Relaxed surfaces of Mg2Pd3Au (Cmmm)

Miller indices refer to the conventional cell with roughly a = 4.2 Å, b = 12.5 Å, c = 3.7 Å. A slab's termination, or an adsorbate's site, needn't be the most stable one. Unless it was free, the lattice is the bulk crystal's, which may come from another functional.

A (131) slab with Au3Mg2Pd beyond the crystal's formula (7 Au, 10 Mg and 13 Pd atoms), relaxed in r2SCAN+rVV10:
30
Lattice="5.5188 0 0 0.9011 7.4274 0 0 0 23.5453" pbc="T T F"
Mg 5.572 6.764 7.094
Mg 3.04 2.024 7.202
Au 1.539 4.38 7.184
Au 2.787 6.901 7.209
Pd 0.284 1.819 7.296
Pd 4.301 4.435 7.266
Pd 3.415 0.364 9.428
Pd 1.864 2.871 9.495
Au 4.612 2.879 9.508
Mg 3.077 5.256 9.466
Pd 5.838 5.4 9.532
Mg 0.628 0.468 9.565
Mg 0.641 3.759 11.736
Pd 1.859 6.27 11.729
Au 2.177 1.359 11.773
Pd 4.937 1.359 11.773
Pd 3.397 3.875 11.816
Mg 4.615 6.386 11.81
Mg 3.727 2.25 13.981
Pd 4.937 4.745 14.014
Au 6.163 7.265 14.037
Pd 0.94 2.353 14.117
Mg 2.179 4.888 14.079
Pd 3.392 7.274 14.05
Pd 4.07 0.898 16.25
Mg 1.315 0.693 16.343
Au 2.469 3.244 16.336
Pd 0.955 5.71 16.28
Au 3.716 5.765 16.362
Mg 5.203 3.381 16.452

A (131) slab with Au8Mg4 beyond the crystal's formula (16 Au, 20 Mg and 24 Pd atoms), relaxed in r2SCAN+rVV10:
60
Lattice="7.4818 0 0 -1.3293 10.9572 0 0 0 23.5453" pbc="T T F"
Mg 6.701 0.771 7.073
Mg 6.06 6.231 7.087
Mg 1.697 2.737 7.192
Au 6.511 3.531 7.215
Au 3.867 4.475 7.188
Mg 1.063 8.145 7.195
Au 5.868 9.011 7.197
Au 3.228 9.939 7.167
Au 0.529 10.916 7.177
Pd 4.233 1.734 7.259
Pd 1.171 5.412 7.296
Pd 3.605 7.216 7.265
Pd -0.55 7.609 9.418
Pd 5.401 0.335 9.518
Au 2.741 1.246 9.52
Pd 0.098 2.144 9.451
Mg 4.919 3.056 9.467
Pd 2.405 3.969 9.497
Pd 4.737 5.81 9.532
Au 2.09 6.723 9.508
Mg 4.264 8.535 9.463
Pd 1.742 9.449 9.481
Mg -0.125 4.912 9.569
Mg -0.796 10.39 9.568
Pd 5.782 4.39 11.731
Mg 3.144 5.295 11.738
Pd 5.113 9.867 11.725
Mg 2.483 10.771 11.728
Pd 1.279 0.741 11.773
Mg 6.227 1.669 11.818
Pd 3.597 2.573 11.82
Au 0.95 3.484 11.786
Pd 0.614 6.22 11.773
Mg 5.566 7.145 11.807
Pd 2.928 8.05 11.814
Au 0.278 8.956 11.759
Au 7.298 0.237 14.026
Pd 4.638 1.148 14.027
Mg 2.025 2.049 13.977
Au 6.62 5.716 14.038
Pd 3.973 6.63 14.013
Mg 1.354 7.528 13.976
Pd 6.304 8.47 14.048
Pd 6.968 2.991 14.065
Mg 4.446 3.905 14.082
Pd 1.778 4.831 14.128
Mg 3.791 9.384 14.079
Pd 1.131 10.296 14.095
Pd 0.057 7.028 16.249
Au 2.841 3.429 16.349
Pd 5.105 5.224 16.28
Au 2.199 8.909 16.33
Pd 4.476 10.706 16.287
Au 0.699 1.524 16.368
Au 5.482 2.501 16.379
Mg 0.165 4.295 16.35
Au 4.843 7.964 16.358
Mg -0.469 9.703 16.354
Mg 3.338 0.712 16.472
Mg 2.65 6.208 16.458

A (131) slab with Au6Mg4Pd2 beyond the crystal's formula (9 Au, 10 Mg and 11 Pd atoms), relaxed in r2SCAN+rVV10:
30
Lattice="5.5188 0 0 0.9011 7.4274 0 0 0 23.5453" pbc="T T F"
Mg 5.564 6.753 7.068
Au 0.261 1.843 7.177
Mg 3.036 2.031 7.181
Au 1.555 4.402 7.172
Au 2.802 6.903 7.204
Pd 4.307 4.429 7.259
Pd 3.403 0.364 9.438
Pd 1.868 2.866 9.485
Au 4.612 2.879 9.519
Mg 3.078 5.26 9.464
Pd 5.841 5.407 9.517
Mg 0.623 0.462 9.573
Mg 0.642 3.762 11.732
Pd 1.858 6.263 11.727
Au 2.177 1.359 11.773
Pd 4.937 1.359 11.773
Pd 3.398 3.882 11.818
Mg 4.614 6.383 11.813
Mg 3.731 2.255 13.972
Pd 4.934 4.738 14.028
Au 6.162 7.266 14.026
Pd 0.952 2.354 14.107
Mg 2.178 4.885 14.081
Pd 3.388 7.279 14.06
Au 2.454 3.242 16.342
Pd 0.949 5.715 16.287
Mg 1.319 0.686 16.364
Au 4.093 0.874 16.369
Au 3.701 5.743 16.373
Mg 5.21 3.392 16.477

A (131) slab (5 Au, 10 Mg and 15 Pd atoms), relaxed in r2SCAN+rVV10:
30
Lattice="5.5188 0 0 0.9011 7.4274 0 0 0 23.5453" pbc="T T F"
Mg 5.546 6.753 7.125
Mg 2.998 1.971 7.211
Au 1.536 4.379 7.181
Pd 0.255 1.814 7.297
Pd 4.292 4.398 7.256
Pd 2.77 6.866 7.322
Pd 3.426 0.364 9.438
Mg 3.084 5.267 9.446
Mg 0.648 0.454 9.547
Pd 1.86 2.867 9.493
Au 4.609 2.88 9.512
Pd 5.848 5.396 9.529
Mg 0.636 3.759 11.736
Pd 1.865 6.264 11.741
Au 2.177 1.359 11.773
Pd 4.937 1.359 11.773
Pd 3.391 3.881 11.804
Mg 4.62 6.385 11.809
Mg 3.707 2.263 13.998
Pd 4.926 4.749 14.016
Au 6.165 7.265 14.033
Pd 0.929 2.353 14.107
Mg 2.172 4.878 14.099
Pd 3.396 7.277 14.053
Pd 4.1 0.904 16.248
Pd 2.486 3.279 16.223
Mg 1.357 0.747 16.334
Pd 0.964 5.747 16.289
Mg 5.229 3.392 16.42
Au 3.72 5.766 16.364

A (131) slab with Au3Pd3 beyond the crystal's formula (12 Au, 18 Mg and 30 Pd atoms), relaxed in r2SCAN+rVV10:
60
Lattice="5.5188 0 0 1.8021 14.8547 0 0 0 23.5453" pbc="T T F"
Mg 6.475 14.2 7.111
Mg 2.994 2.025 7.223
Au 1.515 4.403 7.223
Au 5.548 6.898 7.236
Pd 1.323 9.327 7.236
Mg 4.064 9.309 7.208
Au 2.515 11.821 7.161
Pd 5.259 11.835 7.237
Pd 0.255 1.835 7.311
Pd 4.287 4.435 7.278
Pd 2.774 6.87 7.313
Pd 3.697 14.32 7.316
Pd 3.441 0.372 9.43
Mg 4.012 12.687 9.426
Mg 0.659 0.455 9.545
Pd 1.84 2.878 9.514
Au 4.587 2.891 9.519
Mg 3.049 5.276 9.471
Pd 4.248 7.769 9.527
Mg 1.493 7.876 9.497
Pd 2.802 10.286 9.462
Au 5.55 10.284 9.478
Pd 6.774 12.825 9.493
Pd 5.815 5.38 9.613
Mg 1.556 11.189 11.686
Pd 2.781 13.686 11.72
Au 2.177 1.359 11.773
Pd 4.937 1.359 11.773
Mg 0.62 3.766 11.766
Pd 3.376 3.886 11.825
Pd 1.851 6.281 11.77
Au 3.078 8.786 11.773
Pd 5.838 8.786 11.773
Pd 4.306 11.291 11.775
Mg 5.537 13.806 11.779
Mg 4.601 6.383 11.859
Pd 5.861 12.192 13.932
Mg 3.696 2.262 14
Mg 4.664 9.696 14.049
Pd 1.908 9.803 14.018
Pd 4.317 14.694 14.031
Au 7.089 14.681 14.026
Pd 0.914 2.346 14.115
Pd 4.902 4.747 14.052
Mg 2.145 4.885 14.12
Pd 3.355 7.286 14.083
Au 6.126 7.289 14.067
Mg 3.108 12.296 14.074
Pd 4.1 0.883 16.234
Pd 2.46 3.252 16.229
Pd 3.383 10.702 16.232
Mg 1.361 0.693 16.323
Pd 0.898 5.737 16.309
Pd 4.834 8.245 16.309
Mg 2.093 8.263 16.337
Au 6.128 10.674 16.31
Pd 1.87 13.137 16.267
Au 4.642 13.169 16.322
Mg 5.2 3.372 16.435
Au 3.641 5.751 16.384

A (131) slab with Mg6Pd6 beyond the crystal's formula (8 Au, 22 Mg and 30 Pd atoms), relaxed in r2SCAN+rVV10:
60
Lattice="5.5188 0 0 1.8021 14.8547 0 0 0 23.5453" pbc="T T F"
Mg 1.383 4.291 7.104
Mg 5.307 6.813 7.116
Mg 6.463 14.107 7.142
Mg 3.109 1.823 7.2
Mg 3.772 9.391 7.208
Au 2.389 11.779 7.198
Pd 0.331 1.757 7.282
Pd 4.149 4.355 7.279
Pd 6.558 9.23 7.306
Pd 5.142 11.791 7.275
Pd 3.684 14.244 7.344
Pd 2.541 6.783 7.369
Pd 1.954 2.898 9.39
Pd 5.909 5.408 9.407
Pd 4.273 7.794 9.425
Pd 3.449 0.359 9.467
Au 4.698 2.87 9.484
Mg 3.131 5.295 9.497
Pd 2.72 10.289 9.508
Au 5.468 10.31 9.537
Mg 3.967 12.688 9.486
Mg 0.678 0.452 9.565
Mg 1.496 7.891 9.553
Pd 6.73 12.819 9.564
Mg 0.679 3.763 11.674
Pd 1.887 6.26 11.714
Mg 1.501 11.188 11.75
Au 2.177 1.359 11.773
Pd 4.937 1.359 11.773
Pd 3.431 3.866 11.773
Mg 4.656 6.384 11.795
Au 3.078 8.786 11.773
Pd 5.838 8.786 11.773
Pd 4.269 11.312 11.831
Pd 2.726 13.706 11.773
Mg 5.478 13.809 11.871
Mg 3.677 2.266 13.981
Pd 4.945 4.753 13.981
Pd 3.437 7.283 14.038
Au 6.207 7.262 14.009
Mg 4.661 9.681 13.993
Mg 3.026 12.277 14.048
Pd 0.906 2.358 14.078
Mg 2.19 4.884 14.059
Pd 1.884 9.779 14.12
Pd 5.766 12.164 14.138
Au 6.978 14.702 14.061
Pd 4.203 14.674 14.155
Pd 2.473 3.328 16.201
Pd 5.118 8.342 16.239
Pd 3.616 10.789 16.176
Mg 1.246 0.895 16.345
Pd 4.024 0.96 16.263
Pd 1.014 5.781 16.27
Au 3.768 5.793 16.347
Mg 2.385 8.181 16.337
Pd 2.007 13.217 16.266
Mg 5.213 3.465 16.404
Mg 6.369 10.759 16.429
Mg 4.774 13.281 16.442

A (131) slab with Au3Pd3 beyond the crystal's formula (7 Au, 8 Mg and 15 Pd atoms), relaxed in r2SCAN+rVV10:
30
Lattice="5.5188 0 0 0.9011 7.4274 0 0 0 23.5453" pbc="T T F"
Pd 0.413 1.912 7.242
Mg 3.151 1.929 7.216
Au 1.584 4.409 7.201
Au 5.564 6.912 7.223
Pd 4.342 4.438 7.257
Pd 2.795 6.885 7.303
Pd 3.349 0.339 9.521
Mg 0.592 0.444 9.491
Pd 1.875 2.859 9.483
Au 4.621 2.859 9.482
Mg 3.071 5.261 9.451
Pd 5.833 5.373 9.577
Mg 0.641 3.769 11.715
Pd 1.862 6.276 11.75
Au 2.177 1.359 11.773
Pd 4.937 1.359 11.773
Pd 3.394 3.869 11.796
Mg 4.615 6.376 11.831
Pd 1.005 2.378 14.024
Pd 4.941 4.772 13.968
Mg 3.763 2.274 14.055
Mg 2.185 4.884 14.094
Pd 3.381 7.285 14.062
Au 6.153 7.285 14.063
Pd 2.461 3.26 16.243
Mg 1.204 0.789 16.329
Pd 3.942 0.805 16.303
Au 5.211 3.233 16.322
Pd 0.914 5.706 16.288
Au 3.672 5.735 16.344

A (131) slab with Au8Mg4 beyond the crystal's formula (11 Au, 10 Mg and 9 Pd atoms), relaxed in r2SCAN+rVV10:
30
Lattice="5.5188 0 0 0.9011 7.4274 0 0 0 23.5453" pbc="T T F"
Mg 5.603 6.787 7.033
Au 1.601 4.409 7.135
Au 4.358 4.423 7.127
Au 0.28 1.839 7.172
Mg 3.041 2.011 7.185
Au 2.831 6.921 7.182
Pd 3.417 0.363 9.439
Pd 1.86 2.879 9.488
Au 4.606 2.88 9.525
Mg 3.092 5.267 9.457
Pd 5.863 5.402 9.504
Mg 0.639 0.459 9.57
Mg 0.636 3.765 11.741
Pd 1.862 6.259 11.728
Au 2.177 1.359 11.773
Pd 4.937 1.359 11.773
Pd 3.394 3.886 11.817
Mg 4.62 6.379 11.805
Mg 3.716 2.258 13.975
Pd 4.911 4.743 14.041
Au 6.169 7.265 14.02
Pd 0.937 2.354 14.107
Mg 2.163 4.878 14.089
Pd 3.396 7.266 14.057
Mg 1.314 0.706 16.36
Au 4.075 0.878 16.373
Au 2.425 3.224 16.363
Au 0.898 5.722 16.418
Au 3.655 5.736 16.41
Mg 5.171 3.357 16.512

A (131) slab with Mg4Pd8 beyond the crystal's formula (8 Au, 20 Mg and 32 Pd atoms), relaxed in r2SCAN+rVV10:
60
Lattice="7.4818 0 0 -1.3293 10.9572 0 0 0 23.5453" pbc="T T F"
Mg 6.676 0.764 7.142
Mg 6.052 6.269 7.124
Mg 1.642 2.733 7.214
Au 3.865 4.487 7.171
Mg 1.018 8.242 7.218
Pd 4.207 1.747 7.256
Pd 6.48 3.554 7.322
Pd 1.17 5.447 7.3
Pd 3.568 7.236 7.264
Pd 5.812 9.03 7.324
Pd 3.193 9.967 7.269
Pd 0.493 10.918 7.3
Pd 0.109 2.121 9.441
Mg 4.934 3.049 9.442
Pd -0.559 7.596 9.438
Mg 4.255 8.555 9.44
Pd 5.392 0.326 9.532
Au 2.749 1.241 9.505
Pd 2.409 3.975 9.487
Mg -0.135 4.89 9.545
Pd 4.729 5.802 9.523
Au 2.085 6.731 9.515
Pd 1.739 9.455 9.507
Mg -0.805 10.366 9.549
Pd 5.779 4.385 11.73
Mg 3.148 5.298 11.74
Mg 2.477 10.777 11.737
Pd 1.279 0.741 11.773
Mg 6.233 1.663 11.808
Pd 3.599 2.576 11.794
Au 0.954 3.482 11.769
Pd 0.614 6.22 11.773
Mg 5.562 7.142 11.806
Pd 2.93 8.055 11.815
Au 0.274 8.958 11.776
Pd 5.111 9.864 11.751
Au 7.29 0.242 14.041
Pd 4.648 1.157 14.013
Mg 2.033 2.074 13.996
Pd 6.971 2.985 14.038
Au 6.625 5.709 14.03
Pd 3.981 6.638 14.022
Mg 1.363 7.55 14
Mg 4.455 3.885 14.105
Pd 1.787 4.843 14.108
Pd 6.301 8.465 14.058
Mg 3.776 9.391 14.104
Pd 1.119 10.318 14.104
Pd 0.735 1.522 16.245
Pd 2.898 3.41 16.221
Pd 0.058 6.993 16.245
Pd 2.23 8.886 16.224
Pd 5.517 2.473 16.276
Mg 0.21 4.198 16.328
Pd 5.142 5.204 16.281
Mg -0.414 9.707 16.331
Pd 4.503 10.693 16.289
Mg 3.363 0.719 16.403
Mg 2.658 6.171 16.422
Au 4.845 7.953 16.375

A (131) slab with AuPd5 beyond the crystal's formula (10 Au, 18 Mg and 32 Pd atoms), relaxed in r2SCAN+rVV10:
60
Lattice="7.4818 0 0 -1.3293 10.9572 0 0 0 23.5453" pbc="T T F"
Mg 6.72 0.753 7.128
Mg 1.718 2.686 7.203
Au 3.964 4.481 7.186
Pd 1.29 5.341 7.241
Mg 0.884 8.075 7.233
Au 3.163 9.924 7.206
Pd 4.259 1.73 7.251
Pd 6.558 3.517 7.269
Pd 6.18 6.267 7.302
Pd 3.585 7.206 7.264
Pd 0.506 10.863 7.308
Pd 5.784 9.034 7.37
Pd 0.115 2.126 9.416
Mg 4.965 3.066 9.425
Pd 5.39 0.316 9.535
Au 2.754 1.237 9.502
Pd 2.429 3.969 9.467
Mg -0.148 4.952 9.462
Au 2.067 6.718 9.489
Pd -0.585 7.66 9.543
Mg 4.247 8.531 9.474
Pd 1.716 9.439 9.511
Pd 4.71 5.823 9.581
Mg -0.819 10.375 9.569
Au 0.946 3.477 11.72
Pd 5.799 4.388 11.738
Mg 3.151 5.298 11.711
Mg 2.479 10.776 11.746
Pd 1.279 0.741 11.773
Mg 6.231 1.664 11.799
Pd 3.606 2.582 11.779
Pd 0.614 6.22 11.773
Mg 5.559 7.142 11.834
Pd 2.911 8.052 11.807
Au 0.282 8.963 11.826
Pd 5.104 9.858 11.767
Au 7.285 0.246 14.043
Pd 4.649 1.166 14.01
Mg 2.047 2.065 13.976
Pd 6.994 3.001 14.035
Pd 1.813 4.78 14.002
Pd 4 6.617 13.964
Mg 4.463 3.909 14.071
Au 6.643 5.722 14.056
Mg 1.376 7.488 14.083
Pd 6.281 8.471 14.078
Mg 3.745 9.374 14.121
Pd 1.113 10.314 14.129
Pd 0.722 1.577 16.238
Pd 2.926 3.406 16.176
Pd 2.53 6.173 16.243
Au 5.546 2.515 16.339
Mg 0.344 4.365 16.313
Pd 5.125 5.234 16.281
Pd -0.062 7.099 16.304
Pd 2.152 8.923 16.276
Mg -0.49 9.754 16.342
Pd 4.451 10.71 16.294
Mg 3.319 0.729 16.417
Au 4.746 7.959 16.359

A (131) slab with Mg6Pd6 beyond the crystal's formula (3 Au, 12 Mg and 15 Pd atoms), relaxed in r2SCAN+rVV10:
30
Lattice="5.5188 0 0 0.9011 7.4274 0 0 0 23.5453" pbc="T T F"
Mg 1.319 4.249 7.131
Mg 5.307 6.723 7.136
Mg 2.942 1.796 7.191
Pd 5.7 1.736 7.289
Pd 4.084 4.298 7.293
Pd 2.54 6.729 7.386
Pd 1.911 2.888 9.403
Pd 5.893 5.4 9.441
Pd 3.403 0.354 9.454
Au 4.655 2.871 9.511
Mg 3.118 5.286 9.528
Mg 0.631 0.459 9.567
Mg 0.645 3.761 11.684
Pd 1.847 6.272 11.746
Au 2.177 1.359 11.773
Pd 4.937 1.359 11.773
Pd 3.409 3.873 11.799
Mg 4.611 6.383 11.861
Mg 3.724 2.259 13.978
Mg 2.138 4.859 14.018
Au 6.12 7.274 14.035
Pd 0.952 2.363 14.091
Pd 4.881 4.745 14.105
Pd 3.344 7.257 14.143
Pd 2.716 3.416 16.159
Pd 4.174 0.982 16.256
Pd 1.171 5.847 16.252
Mg 1.413 0.922 16.354
Mg 5.468 3.421 16.41
Mg 3.937 5.896 16.414
